Relaxed structures: P-3m1 ZrSe2(0001) on F-43m BP(111)B

3 cells of ZrSe2(0001) on 4 of BP(111)B, with [01-10] along [10-1]; the film is strained by −2.6% and −2.6% in the plane and +3.1% along its normal. The learned potential PET-MAD placed the film on the substrate, for up to three pairs of terminations. DFT then relaxed up to 6 Å on each side of the interface, with the rest of the substrate held and the rest of the film rigid, and the same atoms of each slab alone.

The strained slab of P-3m1 ZrSe2(0001) alone (24 Se and 12 Zr atoms), relaxed in r2SCAN+rVV10:
36
Lattice="6.4021 0 0 -3.201 5.5444 0 0 0 35.84" pbc="T T F"
Se 1.579 0.92 6.895
Se 4.78 2.766 6.896
Se 1.578 4.615 6.895
Zr 5.846 0.913 8.505
Zr 2.645 2.761 8.505
Zr -0.557 4.609 8.505
Se 3.716 0.922 10.108
Se 0.515 2.77 10.109
Se 3.716 4.619 10.109
Se 1.588 0.902 13.109
Se 4.789 2.75 13.109
Se 1.588 4.598 13.109
Zr 5.859 0.903 14.724
Zr 2.658 2.751 14.724
Zr -0.543 4.599 14.724
Se 3.723 0.904 16.339
Se 0.522 2.752 16.339
Se 3.723 4.6 16.339
Se 1.588 0.902 19.491
Se 4.789 2.75 19.491
Se 1.588 4.598 19.491
Zr 5.859 0.903 21.107
Zr 2.658 2.751 21.107
Zr -0.543 4.599 21.107
Se 3.723 0.904 22.721
Se 0.522 2.752 22.721
Se 3.723 4.6 22.721
Se 1.584 0.908 25.733
Se 4.785 2.756 25.733
Se 1.584 4.605 25.733
Zr 5.852 0.9 27.336
Zr 2.651 2.748 27.336
Zr -0.55 4.596 27.336
Se 3.718 0.908 28.945
Se 0.517 2.756 28.945
Se 3.718 4.604 28.945

The interface (36 B, 36 P, 24 Se and 12 Zr atoms), relaxed in r2SCAN+rVV10:
108
Lattice="6.4021 0 0 -3.201 5.5444 0 0 0 61.44" pbc="T T F"
P 1.602 4.63 6.639
B 4.812 0.741 8.011
B 0.168 3.811 8.012
B 3.041 3.795 8.012
B 1.608 0.942 8.29
P -0.006 1.873 8.497
P 3.224 1.863 8.494
P -1.597 4.618 8.489
P 1.609 4.624 9.009
B -0.007 1.842 10.6
B 3.207 1.867 10.597
B -1.594 4.613 10.584
B 1.591 4.623 10.867
P 3.176 0.03 11.301
P -1.598 2.775 11.26
P 1.596 2.757 11.308
P -3.175 5.539 11.302
B 0 0 13.259
B 3.201 0 13.259
B -1.6 2.772 13.259
B 1.601 2.772 13.259
P 1.601 0.924 13.912
P 4.802 0.924 13.912
P 0 3.696 13.912
P 3.201 3.696 13.912
B 1.601 0.924 15.872
B 4.802 0.924 15.872
B 0 3.696 15.872
B 3.201 3.696 15.872
P 0 1.848 16.526
P 3.201 1.848 16.526
P -1.601 4.62 16.526
P 1.601 4.62 16.526
B 0 1.848 18.486
B 3.201 1.848 18.486
B -1.601 4.62 18.486
B 1.601 4.62 18.486
P 0 0 19.14
P 3.201 0 19.14
P -1.6 2.772 19.14
P 1.601 2.772 19.14
B 0 0 21.1
B 3.201 0 21.1
B -1.601 2.772 21.1
B 1.601 2.772 21.1
P 1.601 0.924 21.753
P 4.802 0.924 21.753
P 0 3.696 21.753
P 3.201 3.696 21.753
B 1.601 0.924 23.713
B 4.802 0.924 23.713
B 0 3.696 23.713
B 3.201 3.696 23.713
P 0 1.848 24.367
P 3.201 1.848 24.367
P -1.601 4.62 24.367
P 1.601 4.62 24.367
B 0.006 1.848 26.334
B 3.206 1.85 26.318
B -1.597 4.622 26.336
B 1.606 4.623 26.336
P 0.005 0.002 26.967
P -1.589 2.774 26.99
P 1.601 2.776 26.992
P 0.004 5.542 26.99
B 0.009 0.021 28.877
B 3.207 0.484 28.874
B 2.024 2.526 28.882
B 4.399 2.521 28.881
P 3.213 3.769 29.649
P 1.557 0.889 29.717
P 4.859 0.882 29.716
Se -0.085 1.829 32.789
Se 3.118 3.678 32.786
Se -0.082 5.54 32.786
Zr 4.185 1.837 34.412
Zr 0.981 3.689 34.395
Zr -2.216 5.54 34.397
Se 2.047 1.833 36.007
Se -1.143 3.686 36.003
Se 2.051 5.529 36.006
Se -0.046 1.837 39.021
Se 3.155 3.685 39.021
Se -0.046 5.533 39.021
Zr 4.224 1.838 40.636
Zr 1.023 3.686 40.636
Zr -2.178 5.534 40.636
Se 2.088 1.839 42.251
Se -1.113 3.687 42.251
Se 2.088 5.535 42.251
Se -0.046 1.837 45.404
Se 3.155 3.685 45.404
Se -0.046 5.533 45.404
Zr 4.224 1.838 47.019
Zr 1.023 3.686 47.019
Zr -2.178 5.534 47.019
Se 2.088 1.839 48.634
Se -1.113 3.687 48.634
Se 2.088 5.535 48.634
Se -0.051 1.844 51.645
Se 3.15 3.692 51.645
Se -0.051 5.54 51.645
Zr 4.217 1.835 53.248
Zr 1.016 3.683 53.248
Zr -2.185 5.531 53.248
Se 2.083 1.843 54.858
Se -1.118 3.691 54.858
Se 2.083 5.539 54.858
